Relaxed surfaces of LiInSe2 (I-42d)

Miller indices refer to the conventional cell with roughly a = 6.0 Å, c = 11.8 Å. A slab's termination, or an adsorbate's site, needn't be the most stable one. Unless it was free, the lattice is the bulk crystal's, which may come from another functional.

A (110) slab (6 In, 6 Li and 12 Se atoms), relaxed in r2SCAN:
24
Lattice="7.2414 0 0 -2.2912 6.8694 0 0 0 24.9788" pbc="T T F"
Se 3.675 2.658 6.934
Se -1.117 6.012 7.143
Li 5.946 3.461 7.51
In 3.368 0.352 7.689
Li 2.594 3.381 9.111
Se 0.159 2.533 9.349
In 4.953 6.807 9.31
Se 2.516 5.91 9.365
Se 3.699 2.52 11.338
Se -1.044 5.975 11.449
In -1.086 3.373 11.478
Li 1.37 6.824 11.478
In 2.535 3.373 13.5
Se 2.577 5.975 13.53
Li -2.251 6.824 13.501
Se 0.078 2.52 13.641
Se 3.78 2.533 15.63
Se -1.105 5.91 15.613
In 1.332 6.807 15.668
Li -1.026 3.381 15.868
In 6.988 0.352 17.29
Li 2.325 3.461 17.468
Se 2.504 6.012 17.836
Se 0.054 2.658 18.044

A (101) slab (6 In, 6 Li and 12 Se atoms), relaxed in r2SCAN with the first 10 atoms held:
24
Lattice="5.9872 0 0 -2.9936 6.5937 0 0 0 29.7114" pbc="T T F"
Se 1.497 5.846 11.872
Li 2.994 3.875 12.505
Se 1.536 1.887 13.171
Li 0 6.493 13.838
Se -1.497 4.522 14.47
In 0 2.516 15.172
Se 4.452 0.528 15.839
In 2.994 5.134 16.505
Se 1.497 3.128 17.207
Li 2.994 1.157 17.839
Se 1.247 4.545 7.603
Li 2.99 6.162 7.651
Li 2.678 2.874 8.747
Se 1.539 0.668 9.178
In 0.105 5.203 9.758
Se 4.468 3.273 10.498
In -0.022 1.262 11.189
Se -1.503 5.787 18.523
Li 0.014 3.88 19.21
Se 4.57 1.802 19.762
In 2.965 6.293 20.598
In 2.586 2.221 21.299
Se 1.353 4.428 21.363
Se 1.519 0.333 22.546

A (102) slab (10 In, 10 Li and 20 Se atoms), relaxed in r2SCAN:
40
Lattice="5.9872 0 0 0 16.7763 0 0 0 22.781" pbc="T T F"
Se 1.464 8.35 6.953
Se 1.405 12.592 6.963
Se 1.49 4.119 7.147
Se 1.552 16.725 7.069
Li 2.711 10.458 7.326
Li 2.803 6.356 7.371
In 2.68 14.495 7.786
In 2.709 2.031 7.885
In 0.186 8.405 9.087
Se 4.574 10.492 9.118
Se 4.513 6.331 9.234
Li 0.143 12.498 9.173
In 0.041 4.286 9.309
Li 0.086 16.694 9.259
Se 4.628 14.641 9.415
Se 4.66 2.033 9.487
In 3.103 10.449 11.218
Li 3.038 6.324 11.263
Se 1.613 4.154 11.39
Se 1.529 8.373 11.392
Se 1.549 12.543 11.39
Se 1.529 16.712 11.389
Li 3.038 1.985 11.518
In 3.103 14.636 11.563
Se 4.66 6.276 13.294
Se 4.628 10.444 13.366
Se 4.513 1.977 13.547
In 0.041 4.023 13.472
Li 0.086 8.391 13.522
Li 0.143 12.587 13.608
Se 4.574 14.593 13.663
In 0.186 16.68 13.694
In 2.709 6.278 14.896
In 2.68 10.59 14.995
Li 2.803 1.953 15.41
Li 2.711 14.627 15.455
Se 1.49 4.19 15.634
Se 1.552 8.36 15.712
Se 1.405 12.493 15.818
Se 1.464 16.735 15.828

A (211) slab (8 In, 8 Li and 16 Se atoms), relaxed in r2SCAN with the first 12 atoms held:
32
Lattice="7.2414 0 0 -0.1838 11.1398 0 0 0 24.4392" pbc="T T F"
Li 2.291 6.354 10.433
Se 7.12 7.117 10.777
In 1.146 2.373 11.086
Se 5.942 3.177 11.446
In 7.058 9.531 11.739
Se 4.612 10.356 12.048
Li 5.912 5.549 12.391
Se 3.499 6.334 12.684
Li 4.766 1.568 13.044
Se 2.353 2.331 13.387
In 3.437 8.726 13.697
Se 0.992 9.531 14.057
Se 6.07 4.798 7.516
Se 4.736 0.733 7.895
Li 1.305 5.461 7.881
Li 7.056 0.301 8.177
Se 3.124 7.825 8.583
In 4.87 2.952 9.04
In 5.292 6.718 8.969
Se 2.452 3.952 9.482
Li 3.56 10.248 9.604
Se 1.116 11.088 10.101
In 2.296 4.735 14.387
Se 7.094 5.618 14.715
Li 1.215 0.798 15.177
Se 5.987 1.459 15.316
Li 6.86 8.046 15.544
In 5.512 3.895 15.764
Se 4.491 8.691 16.065
In 4.141 0.016 16.526
Se 3.42 4.857 16.693
Se 2.107 0.846 17.486
